Relaxed structures from a DFT study of the gas-phase silylation Ir(acac)(cod) + Si2H6 → Ir(SiH3)(cod) + SiH3OC(CH3)(CHC(CH3)(O)); acac: acetylacetonate, cod: 1,5-cyclooctadiene

They can include metastable forms and fragments. Learned potentials proposed many of the starting structures.

An intermediate (13 C, 25 H, 1 Ir, 2 O and 2 Si atoms, singlet), relaxed in ωB97X-D3(BJ):
43
pbc="F F F"
Ir 0.277 0.106 -0.339
C -3.271 1.766 1.76
H -2.983 2.82 1.618
H -4.352 1.662 1.602
H -3.018 1.492 2.796
C -2.457 0.921 0.808
O -1.217 0.892 1.048
C -3.116 0.242 -0.24
H -4.193 0.382 -0.327
C -2.522 -0.687 -1.101
C -3.377 -1.458 -2.076
H -3.078 -1.176 -3.097
H -3.177 -2.534 -1.961
H -4.449 -1.262 -1.942
O -1.282 -0.987 -1.153
C 1.183 -1.921 0.35
H 0.615 -2.649 -0.237
C 0.561 -1.35 1.441
H -0.474 -1.638 1.643
C 1.303 -0.623 2.55
H 0.775 -0.8 3.499
H 2.298 -1.076 2.671
C 1.421 0.898 2.326
H 2.283 1.302 2.888
H 0.525 1.388 2.728
C 1.534 1.311 0.87
H 1.303 2.368 0.7
C 2.344 0.673 -0.097
H 2.668 1.301 -0.93
C 3.296 -0.476 0.239
H 3.684 -0.321 1.257
H 4.169 -0.408 -0.427
C 2.675 -1.877 0.096
H 2.851 -2.248 -0.924
H 3.183 -2.591 0.77
Si -0.219 1.984 -1.671
H 0.962 2.523 -2.418
H -0.685 3.111 -0.801
H -1.295 1.765 -2.679
Si 1.176 -0.563 -2.416
H 0.414 0.018 -3.559
H 1.056 -2.042 -2.579
H 2.607 -0.238 -2.687
